Relaxed structures from a DFT study of interstitial H near the interface of amorphous HfO2 on amorphous InGaZnO4

They can include metastable forms and reference structures, such as a clean host or a free molecule. Learned potentials proposed many of the starting structures, and made any amorphous part.

A periodic cell (Ga20HHf40In20O160Zn20, charge +1), relaxed in r2SCAN:
261
Lattice="11 0 0 0 11 0 0 0 26.3517" pbc="T T T"
O 7.884 1.055 0.047
O 6.065 8.402 0.106
In 1.731 9.316 0.247
O 4.393 5.707 0.438
O 5.189 0.085 0.457
Ga 0.874 4.343 0.713
O 3.45 8.27 0.666
In 9.542 2.164 0.894
O 10.381 5.6 0.885
Zn 5.24 2.026 0.991
O 0.215 7.967 1.123
O 7.636 9.791 1.529
Zn 6.983 7.505 1.599
O 7.188 5.434 1.689
In 4.849 9.574 1.823
In 1.887 1.049 1.911
In 9.701 9.569 1.865
O 0.747 10.303 1.851
O 0.75 2.845 1.977
O 1.849 5.37 1.984
Zn 7.274 0.607 2.068
O 3.663 2.161 2.192
Ga 9.001 5.519 2.236
In 3.646 6.605 2.207
O 6.626 2.43 2.349
O 8.792 7.465 2.304
Ga 0.661 6.775 2.478
O 9.261 0.865 2.647
O 9.228 3.669 2.642
O 5.365 7.755 2.787
O 3.206 10.453 2.829
Zn 2.959 3.783 2.895
Zn 6.193 4.217 2.894
O 1.995 7.835 3.13
O 5.85 10.868 3.398
O 4.514 4.891 3.467
O 10.464 5.938 3.642
Ga 1.621 9.624 3.58
Zn 4.235 0.947 3.712
Zn 8.148 2.458 3.846
In 0.106 3.849 3.788
O 10.335 9.301 3.93
O 1.228 0.628 4.097
O 7.667 5.994 4.531
In 9.124 7.612 4.518
In 10.194 0.388 4.595
O 1.998 4 4.583
In 5.79 7.188 4.758
Ga 6.836 10.386 4.845
O 6.776 3.271 5.032
O 3.674 6.823 4.96
O 7.291 8.658 4.992
O 8.169 0.683 5.23
O 10.196 2.645 5.195
O 3.741 1.739 5.393
O 2.067 9.443 5.441
In 3.65 4.806 5.554
Ga 7.267 4.814 5.887
In 2.022 0.634 6.091
Zn 5.431 2.168 6.064
Ga 2.997 8.017 6.132
O 5.973 0.09 6.337
O 5.639 5.599 6.324
O 9.916 7.532 6.475
O 10.96 10.755 6.499
O 4.755 8.471 6.728
Zn 0.388 8.815 6.762
Ga 10.63 3.067 6.939
Ga 7.733 0.985 7.082
O 0.074 4.779 7.425
O 8.338 4.9 7.392
O 1.819 7.451 7.412
Ga 4.873 10.145 7.478
O 0.993 1.935 7.61
O 3.275 4.498 7.582
Ga 9.762 6.107 7.576
O 6.457 2.252 7.707
Zn 5.549 6.958 7.729
O 3.141 10.739 7.716
O 9.187 2.176 7.763
Zn 1.74 5.624 8.081
O 8.449 10.607 8.08
In 10.393 0.407 8.441
O 7.193 7.259 8.692
O 0.588 9.555 8.84
In 7.797 3.472 8.918
O 5.737 10.403 9.063
Zn 2.017 2.281 9.163
In 7.557 9.183 9.247
Ga 4.194 4.53 9.258
O 4.505 6.438 9.266
O 10.253 6.685 9.323
Ga 2.372 10.003 9.257
Zn 5.492 1.393 9.43
O 3.925 2.674 9.555
O 6.092 4.47 10.013
O 3.631 8.904 10.01
O 2.386 5.403 10.106
Ga 10.892 8.344 10.06
O 2.148 0.47 10.296
O 7.164 1.968 10.274
O 10.076 0.935 10.415
Ga 3.146 7.141 10.542
O 9.047 3.965 10.567
In 6.32 6.582 10.552
O 9.264 9.03 10.601
Ga 9.634 5.692 10.761
O 1.318 2.755 10.948
O 1.376 7.907 11.077
O 6.494 8.758 11.097
Ga 4.927 9.842 11.089
In 8.287 0.645 11.347
O 5.065 0.673 11.316
Zn 0.634 0.615 11.555
In 3.383 1.829 11.571
Ga 1.701 4.409 11.616
O 8.18 6.405 11.628
Zn 6.705 3.313 11.695
O 0.001 5.231 11.91
O 4.539 6.743 11.889
O 3.483 3.911 12.13
In 9.843 3.221 12.426
In 8.545 8.438 12.525
O 0.258 9.955 12.559
O 4.25 9.415 12.779
O 7.909 2.169 12.886
Ga 4.435 5.221 12.89
Ga 1.042 8.338 12.951
O 8.042 10.498 13.015
O 6.157 4.511 13.14
O 10.76 1.561 13.199
O 2.632 1.019 13.332
O 2.011 6.686 13.413
O 10.374 7.491 13.401
Zn 5.524 8.23 13.474
O 1.186 3.923 13.594
Zn 7.736 5.74 13.655
O 7.226 7.592 13.853
Zn 10.233 10.719 13.931
O 9.427 4.589 14.018
Hf 0.239 5.727 14.077
Zn 3.293 10.328 14.128
Hf 1.409 2.121 14.459
Hf 7.381 0.951 14.603
O 4.212 5.494 14.726
O 1.854 8.856 14.713
O 5.622 2.253 15.065
Hf 2.978 7.146 15.242
O 4.713 8.198 15.315
Hf 5.652 4.229 15.401
O 8.936 10.873 15.373
O 0.642 0.31 15.511
O 7.357 5.158 15.624
O 8.379 2.337 15.725
O 6.058 10.82 15.706
O 1.505 5.758 15.807
H 9.405 6.903 15.778
O 2.843 2.627 15.853
O 0.049 2.775 15.93
O 10.028 6.177 15.942
O 3.313 10.733 16.036
Hf 9.153 4.179 16.197
Hf 4.498 1.257 16.522
Hf 9.975 1.129 16.564
Hf 1.342 9.767 16.69
Hf 5.87 9.018 16.755
O 7.598 8.1 16.869
O 2.439 7.865 17.126
O 10.82 8.298 17.142
O 5.385 4.27 17.34
Hf 1.736 3.363 17.48
O 10.877 4.435 17.553
Hf 0.676 6.5 17.559
O 8.3 4.618 17.937
O 5.138 7.395 17.899
O 10.467 10.632 17.854
O 5.819 1.458 18.028
Hf 6.734 6.08 18.198
Hf 9.047 8.794 18.169
O 9.341 2.059 18.263
O 3.438 2.272 18.259
O 2.25 10.295 18.338
O 5.116 9.905 18.498
O 2.117 5.152 18.552
O 7.969 10.445 18.573
O 0.988 2.044 18.698
Hf 3.561 8.506 19.007
Hf 5.187 3.196 19.155
O 8.106 7.194 19.183
Hf 9.867 3.859 19.291
O 10.591 6.084 19.331
Hf 9.645 0.518 19.633
O 1.633 7.74 19.607
Hf 2.537 0.853 19.691
O 5.835 5.262 19.721
Hf 6.3 0.252 19.756
O 9.979 8.827 19.998
O 6.821 2.477 20.147
O 4.533 1.265 20.363
Hf 1.417 5.763 20.425
O 8.623 4.801 20.515
O 0.47 0.168 20.596
O 4.245 7.574 20.635
O 2.98 9.911 20.593
O 0.448 4.047 20.733
O 9.664 2.277 20.753
O 4.132 3.824 20.789
O 8.117 0.188 20.932
Hf 9.266 6.719 20.917
Hf 0.775 9.121 21.037
O 2.25 1.983 21.4
O 5.98 9.922 21.424
Hf 4.686 5.704 21.615
Hf 7.556 3.517 21.709
O 0.193 7.011 21.747
O 7.889 7.832 21.848
Hf 0.364 2.251 21.888
O 2.57 5.939 22.022
Hf 4.121 2.327 22.327
O 6.535 5.181 22.284
Hf 4.175 9.218 22.252
Hf 7.898 9.78 22.393
O 2.076 8.693 22.586
O 10.084 9.537 22.559
O 4.027 0.212 22.829
O 8.983 5.665 22.849
O 6.165 2.411 22.85
O 5.093 7.377 23.071
O 4.164 4.28 23.216
O 8.717 2.901 23.252
O 0.596 0.819 23.444
O 0.413 3.407 23.519
Hf 1.534 6.979 23.484
Hf 7.26 6.718 23.553
O 8.52 0.11 24.002
O 7.257 8.759 24.11
O 3.259 2.106 24.288
Hf 9.687 4.43 24.349
Hf 10.398 10.414 24.373
O 3.966 9.254 24.493
O 6.121 0.305 24.555
Hf 7.304 2 24.574
O 0.101 6.021 24.609
O 2.96 6.34 24.712
Hf 4.123 0.231 24.865
O 5.898 5.841 24.879
O 0.622 8.622 24.884
Hf 1.201 2.057 25.003
Hf 4.005 4.35 25.187
O 8.494 6.336 25.254
Hf 4.594 7.418 25.32
O 8.234 3.609 25.605
O 5.57 3.058 25.716
Hf 7.272 10.026 25.787
O 10.795 0.799 25.915
O 10.742 3.342 25.917
Hf 10.153 7.273 25.875
O 9.303 9.248 25.899
O 2.262 3.684 26.006
O 2.382 0.38 26.107
Zn 6.859 4.838 26.242

A periodic cell (Ga20HHf40In20O160Zn20, charge +1), relaxed in r2SCAN:
261
Lattice="11 0 0 0 11 0 0 0 26.3517" pbc="T T T"
O 7.887 1.06 0.067
O 6.056 8.411 0.102
In 1.723 9.325 0.237
O 4.385 5.716 0.433
O 5.188 0.096 0.473
Ga 0.866 4.345 0.709
O 3.439 8.279 0.667
In 9.556 2.155 0.903
O 10.378 5.603 0.881
Zn 5.233 2.032 0.994
O 0.21 7.968 1.124
O 7.635 9.785 1.534
Zn 6.984 7.517 1.586
O 7.189 5.444 1.67
In 4.838 9.578 1.825
In 1.886 1.049 1.908
In 9.698 9.556 1.866
O 0.742 10.303 1.856
O 0.736 2.842 1.975
O 1.844 5.37 1.981
Zn 7.266 0.603 2.071
O 3.655 2.167 2.197
Ga 8.999 5.52 2.232
In 3.635 6.615 2.19
O 8.783 7.462 2.319
O 6.601 2.424 2.384
Ga 0.656 6.775 2.477
O 9.216 3.671 2.642
O 9.244 0.875 2.669
Zn 6.182 4.229 2.84
O 5.36 7.752 2.776
O 3.2 10.46 2.843
Zn 2.945 3.793 2.878
O 1.991 7.833 3.135
O 5.848 10.859 3.409
O 4.519 4.892 3.458
O 10.464 5.935 3.643
Ga 1.613 9.623 3.581
Zn 4.244 0.959 3.712
Zn 8.129 2.464 3.848
In 0.094 3.844 3.788
O 10.33 9.295 3.936
O 1.21 0.633 4.1
O 7.675 5.969 4.536
In 9.12 7.602 4.525
In 10.177 0.38 4.601
O 1.99 4.003 4.573
In 5.793 7.156 4.729
Ga 6.822 10.368 4.862
O 3.677 6.811 4.963
O 7.277 8.637 5.005
O 6.8 3.238 5.095
O 10.183 2.648 5.206
O 8.162 0.654 5.257
O 3.74 1.754 5.393
O 2.05 9.438 5.446
In 3.666 4.783 5.527
Ga 7.277 4.802 5.907
In 2.009 0.654 6.079
Zn 5.422 2.167 6.093
Ga 2.991 8.011 6.119
O 5.645 5.595 6.319
O 5.957 0.086 6.352
O 9.91 7.526 6.486
O 10.952 10.747 6.507
O 4.734 8.487 6.728
Zn 0.378 8.804 6.769
Ga 10.608 3.073 6.947
Ga 7.704 0.981 7.093
O 0.044 4.784 7.45
O 8.318 4.917 7.439
O 1.826 7.443 7.418
O 3.277 4.436 7.544
Ga 4.839 10.152 7.486
O 0.973 1.941 7.614
Ga 9.742 6.129 7.622
Zn 5.57 6.984 7.688
O 3.11 10.769 7.708
O 6.437 2.238 7.753
O 9.168 2.178 7.776
Zn 1.743 5.587 8.011
O 8.416 10.614 8.114
In 10.368 0.403 8.43
O 7.172 7.299 8.71
O 0.527 9.547 8.875
In 7.805 3.455 8.952
O 5.7 10.413 9.081
Zn 1.987 2.285 9.175
Ga 4.203 4.487 9.206
O 4.51 6.398 9.196
Ga 2.312 10.007 9.215
In 7.512 9.211 9.294
O 10.206 6.732 9.366
Zn 5.482 1.384 9.478
O 3.907 2.652 9.587
O 3.618 8.88 9.852
O 6.085 4.453 9.987
O 2.382 5.352 10.025
Ga 10.861 8.369 10.164
O 2.143 0.462 10.302
O 7.142 1.961 10.327
O 10.08 0.909 10.413
Ga 3.131 7.098 10.365
In 6.295 6.543 10.525
O 9.071 3.961 10.628
O 9.206 9.065 10.687
Ga 9.612 5.706 10.799
O 1.254 2.787 10.939
O 1.464 7.897 10.995
Ga 4.782 9.819 11.02
O 6.337 8.737 11.134
O 4.992 0.597 11.372
In 8.316 0.648 11.379
Zn 0.625 0.57 11.543
In 3.355 1.839 11.592
Ga 1.646 4.457 11.567
O 8.136 6.435 11.612
Zn 6.781 3.318 11.734
O 4.468 6.715 11.823
O 0.049 5.455 11.918
O 3.392 3.923 12.163
In 9.928 3.192 12.483
In 8.281 8.488 12.536
O 0.441 9.836 12.526
O 3.699 9.265 12.647
Ga 1.773 8.585 12.794
O 8.006 2.178 12.891
Ga 4.419 5.204 12.866
O 7.829 10.513 12.996
O 6.138 4.507 13.102
O 10.855 1.479 13.188
Zn 5.221 8.096 13.314
O 2.738 1.032 13.398
O 1.977 6.817 13.485
O 1.073 3.926 13.553
Zn 7.74 5.775 13.66
O 9.985 7.566 13.697
O 6.956 7.546 13.772
O 9.403 4.617 13.947
Zn 10.533 10.592 13.999
Hf 0.255 5.763 14.114
Zn 3.378 10.373 14.28
Hf 1.472 2.149 14.471
Hf 7.47 0.95 14.599
H 9.678 7.685 14.612
O 4.26 5.58 14.685
O 1.911 8.923 14.822
O 5.704 2.288 15.036
O 4.654 8.342 15.214
Hf 2.989 7.17 15.336
O 9.09 10.879 15.267
Hf 5.659 4.26 15.374
O 0.762 0.332 15.536
O 7.353 5.188 15.613
O 8.482 2.34 15.71
O 6.162 10.862 15.727
O 2.915 2.686 15.831
O 1.636 5.658 15.799
O 0.129 2.792 15.918
O 10.197 6.03 15.888
O 3.476 10.774 16.144
Hf 9.189 4.264 16.164
Hf 10.042 1.162 16.549
Hf 4.59 1.345 16.536
Hf 5.825 9.069 16.727
Hf 1.297 9.729 16.762
O 7.524 8.109 16.875
O 10.786 8.257 17.103
O 2.381 7.845 17.177
O 5.388 4.248 17.307
Hf 0.582 6.401 17.448
Hf 1.784 3.363 17.483
O 10.882 4.342 17.626
O 5.068 7.391 17.798
O 10.498 10.603 17.804
O 8.3 4.635 17.916
O 5.886 1.474 18.054
Hf 6.734 6.113 18.133
Hf 9.03 8.769 18.137
O 9.357 1.993 18.274
O 3.494 2.297 18.26
O 2.27 10.259 18.365
O 2.103 5.162 18.54
O 5.157 9.884 18.536
O 1.051 1.972 18.636
O 7.989 10.434 18.556
Hf 3.558 8.507 19.021
Hf 5.237 3.224 19.167
O 8.094 7.201 19.172
Hf 9.822 3.796 19.289
O 10.581 6.137 19.299
Hf 9.672 0.446 19.631
Hf 2.577 0.852 19.684
O 5.828 5.303 19.666
O 1.67 7.785 19.702
Hf 6.323 0.242 19.758
O 9.979 8.913 19.968
O 6.862 2.525 20.176
O 4.576 1.281 20.369
Hf 1.384 5.782 20.377
O 8.617 4.799 20.503
O 0.514 0.172 20.598
O 4.283 7.589 20.638
O 3.025 9.935 20.614
O 9.693 2.223 20.746
O 0.425 4.042 20.698
O 4.169 3.836 20.788
O 8.123 0.173 20.923
Hf 9.254 6.703 20.896
Hf 0.784 9.131 21.046
O 2.276 2.001 21.379
O 5.995 9.927 21.449
Hf 4.67 5.723 21.592
Hf 7.561 3.558 21.749
O 0.156 7.014 21.746
Hf 0.384 2.249 21.868
O 7.91 7.83 21.854
O 2.551 5.938 21.983
Hf 4.135 2.341 22.325
O 6.511 5.213 22.266
Hf 4.187 9.236 22.26
Hf 7.909 9.781 22.396
O 2.082 8.691 22.595
O 10.083 9.55 22.563
O 4.04 0.233 22.84
O 8.947 5.615 22.839
O 6.172 2.437 22.879
O 5.085 7.391 23.084
O 4.152 4.293 23.21
O 8.737 2.878 23.256
O 0.607 0.82 23.443
O 0.421 3.407 23.51
Hf 1.533 6.966 23.454
Hf 7.249 6.725 23.552
O 8.52 0.114 24.014
O 7.257 8.763 24.112
O 3.264 2.123 24.295
Hf 9.694 4.421 24.34
Hf 10.404 10.419 24.372
O 3.963 9.273 24.505
O 6.125 0.311 24.572
Hf 7.322 1.993 24.577
O 0.095 6.023 24.594
O 2.952 6.344 24.701
Hf 4.127 0.246 24.873
O 5.891 5.844 24.875
O 0.616 8.628 24.883
Hf 1.204 2.065 24.996
Hf 4 4.351 25.179
O 8.492 6.354 25.244
Hf 4.583 7.425 25.311
O 8.232 3.615 25.594
O 5.566 3.071 25.733
Hf 7.275 10.025 25.788
O 10.801 0.802 25.918
O 10.739 3.34 25.915
Hf 10.156 7.275 25.863
O 9.303 9.252 25.904
O 2.257 3.691 26.009
O 2.383 0.388 26.115
Zn 6.855 4.837 26.225

A periodic cell (Ga20HHf40In20O160Zn20, charge +1), relaxed in r2SCAN:
261
Lattice="11 0 0 0 11 0 0 0 26.3517" pbc="T T T"
O 7.852 1.021 0.08
O 6.018 8.384 0.11
In 1.703 9.3 0.224
O 4.352 5.69 0.43
O 5.159 0.075 0.474
Ga 0.852 4.317 0.71
O 3.413 8.255 0.67
In 9.515 2.138 0.889
O 10.351 5.564 0.863
Zn 5.209 2.005 1.002
O 0.201 7.932 1.125
O 7.608 9.749 1.546
Zn 6.967 7.502 1.587
O 7.166 5.426 1.677
In 4.817 9.555 1.825
In 1.87 1.025 1.898
In 9.682 9.537 1.857
O 0.732 10.275 1.852
O 0.734 2.826 1.983
O 1.823 5.349 1.984
Zn 7.245 0.574 2.074
O 3.637 2.144 2.204
Ga 8.982 5.495 2.222
In 3.615 6.592 2.182
O 8.771 7.436 2.311
O 6.581 2.402 2.388
Ga 0.647 6.759 2.488
O 9.199 3.649 2.639
O 9.23 0.853 2.658
Zn 6.16 4.207 2.838
O 5.337 7.728 2.777
Zn 2.918 3.77 2.879
O 3.188 10.437 2.853
O 1.982 7.809 3.152
O 5.832 10.84 3.415
O 4.497 4.872 3.456
O 10.446 5.914 3.636
Ga 1.597 9.602 3.58
Zn 4.229 0.941 3.718
Zn 8.109 2.445 3.84
In 0.078 3.828 3.781
O 10.315 9.283 3.928
O 1.205 0.613 4.093
O 7.66 5.957 4.543
In 9.105 7.59 4.512
In 10.169 0.372 4.588
O 1.971 3.984 4.582
In 5.779 7.135 4.72
Ga 6.812 10.356 4.866
O 3.665 6.786 4.989
O 7.263 8.623 5.006
O 6.792 3.222 5.1
O 8.156 0.648 5.25
O 10.175 2.64 5.207
O 3.737 1.748 5.401
In 3.659 4.752 5.519
O 2.014 9.409 5.459
Ga 7.27 4.785 5.912
In 2 0.644 6.073
Zn 5.428 2.148 6.1
Ga 2.982 7.999 6.134
O 5.633 5.567 6.324
O 5.958 0.093 6.354
O 9.929 7.518 6.456
O 10.943 10.771 6.5
O 4.726 8.507 6.701
Zn 0.368 8.82 6.752
Ga 10.618 3.075 6.938
Ga 7.724 0.987 7.086
O 8.326 4.908 7.433
O 3.264 4.381 7.543
O 0.052 4.784 7.453
O 1.846 7.437 7.466
Ga 4.833 10.161 7.487
O 0.987 1.946 7.605
Ga 9.741 6.128 7.597
Zn 5.595 7.016 7.635
O 3.1 10.768 7.71
O 6.462 2.24 7.767
O 9.187 2.188 7.788
Zn 1.757 5.571 7.992
O 8.444 10.63 8.109
In 10.389 0.423 8.443
O 7.172 7.325 8.673
O 0.512 9.556 8.841
In 7.842 3.458 8.979
Zn 2.047 2.345 9.112
Ga 4.272 4.492 9.142
O 4.507 6.412 9.117
O 5.731 10.421 9.058
Ga 2.302 9.985 9.218
O 10.133 6.752 9.332
In 7.54 9.223 9.278
Zn 5.546 1.391 9.47
O 3.955 2.674 9.607
O 3.668 8.896 9.815
O 6.097 4.474 9.922
O 2.448 5.339 10.054
Ga 10.83 8.351 10.109
O 2.15 0.447 10.305
Ga 3.143 7.111 10.279
O 10.107 0.919 10.44
O 7.185 1.967 10.373
In 6.272 6.564 10.474
O 9.061 3.968 10.699
O 9.211 9.105 10.691
Ga 9.54 5.737 10.803
O 1.32 2.83 10.865
O 1.505 8 10.88
Ga 4.818 9.833 10.992
O 6.36 8.761 11.116
O 5.037 0.604 11.331
In 8.354 0.626 11.417
In 3.38 1.798 11.529
Ga 1.547 4.523 11.512
Zn 0.65 0.635 11.554
O 8.057 6.469 11.582
Zn 6.864 3.292 11.787
O 0.065 5.69 11.784
O 4.431 6.685 11.759
O 3.208 3.799 12.501
In 8.214 8.517 12.549
In 9.965 3.217 12.617
O 3.731 9.314 12.635
O 0.553 9.879 12.612
Ga 1.927 8.646 12.657
Ga 4.346 5.192 12.817
O 8.15 2.17 12.925
O 6.036 4.446 13.055
O 7.911 10.546 13.09
O 0.222 1.643 13.235
H 10.635 8.56 13.152
Zn 5.155 8.099 13.336
O 2.911 1.084 13.448
O 0.886 4.161 13.41
O 10.08 7.785 13.408
O 1.948 6.954 13.451
Zn 7.544 5.778 13.614
O 9.292 4.819 13.825
O 6.886 7.566 13.754
Hf 0.117 6.006 14.01
Hf 1.966 2.648 14.227
Zn 10.975 10.849 14.159
Zn 3.257 10.429 14.432
O 4.196 5.661 14.605
Hf 7.79 0.97 14.712
O 1.932 8.977 14.944
O 6.08 2.337 15.129
O 4.63 8.323 15.221
O 9.443 0.064 15.353
Hf 5.423 4.223 15.402
Hf 2.928 7.213 15.35
O 8.96 2.498 15.647
O 7.128 5.237 15.577
O 3.474 3.002 15.688
O 1.541 5.686 15.667
O 1.014 0.229 15.776
O 0.841 2.722 15.828
O 10.096 6.117 15.809
O 6.54 10.902 15.885
Hf 8.966 4.47 16.093
O 3.994 10.721 16.168
Hf 4.914 1.377 16.554
Hf 10.456 1.368 16.677
Hf 5.698 9.186 16.72
Hf 1.107 9.584 16.898
O 7.367 8.105 16.954
O 2.241 7.728 17.214
O 10.636 8.153 17.212
Hf 1.978 3.352 17.412
O 10.763 4.205 17.427
O 5.369 4.303 17.363
Hf 0.483 6.296 17.366
O 4.92 7.436 17.803
O 8.195 4.706 17.903
O 10.456 10.595 17.874
Hf 6.602 6.174 18.104
O 6.022 1.51 18.153
O 3.566 2.247 18.192
Hf 8.905 8.741 18.172
O 9.35 1.971 18.3
O 2.315 10.202 18.304
O 1.084 1.895 18.402
O 2.026 5.126 18.468
O 5.138 9.891 18.62
O 7.935 10.413 18.676
Hf 3.502 8.485 19.033
Hf 5.263 3.256 19.221
Hf 9.785 3.813 19.231
O 10.539 6.02 19.241
O 8.004 7.182 19.197
Hf 9.577 0.458 19.64
Hf 2.588 0.804 19.636
O 5.731 5.366 19.685
O 1.626 7.777 19.745
Hf 6.292 0.199 19.838
O 9.915 8.77 20.008
O 6.848 2.602 20.258
Hf 1.338 5.756 20.344
O 4.559 1.283 20.37
O 8.59 4.795 20.471
O 0.451 0.156 20.551
O 0.44 3.971 20.608
O 2.976 9.954 20.62
O 4.231 7.609 20.678
O 9.65 2.248 20.761
O 4.108 3.828 20.778
Hf 9.21 6.699 20.854
O 8.079 0.185 21.013
Hf 0.706 9.12 21.062
O 2.249 1.954 21.32
O 5.967 9.88 21.501
Hf 4.629 5.721 21.587
O 0.105 6.923 21.733
Hf 0.361 2.223 21.843
Hf 7.606 3.594 21.814
O 7.902 7.783 21.899
O 2.505 5.898 21.956
Hf 4.113 2.328 22.315
O 6.458 5.205 22.265
Hf 4.132 9.211 22.269
Hf 7.878 9.743 22.434
O 2.026 8.653 22.588
O 10.069 9.516 22.567
O 4.013 0.219 22.838
O 8.864 5.473 22.841
O 6.149 2.444 22.906
O 5.044 7.37 23.105
O 4.11 4.273 23.202
O 8.727 2.807 23.326
O 0.584 0.788 23.43
Hf 1.496 6.915 23.43
O 0.401 3.38 23.491
Hf 7.215 6.678 23.563
O 8.495 0.05 24.046
O 7.225 8.715 24.139
O 3.238 2.105 24.285
Hf 9.668 4.379 24.373
Hf 10.389 10.391 24.382
O 3.913 9.254 24.509
O 6.101 0.271 24.568
Hf 7.277 1.967 24.595
O 0.057 5.993 24.579
O 2.918 6.317 24.693
Hf 4.103 0.228 24.867
O 5.856 5.805 24.883
O 0.585 8.599 24.885
Hf 1.181 2.039 24.979
Hf 3.974 4.324 25.169
O 8.475 6.319 25.237
Hf 4.548 7.399 25.307
O 5.538 3.04 25.738
O 8.211 3.576 25.652
Hf 7.253 9.991 25.796
O 10.779 0.773 25.913
O 10.732 3.3 25.917
Hf 10.137 7.245 25.866
O 9.284 9.218 25.925
O 2.236 3.665 26.006
O 2.36 0.37 26.111
Zn 6.821 4.806 26.238
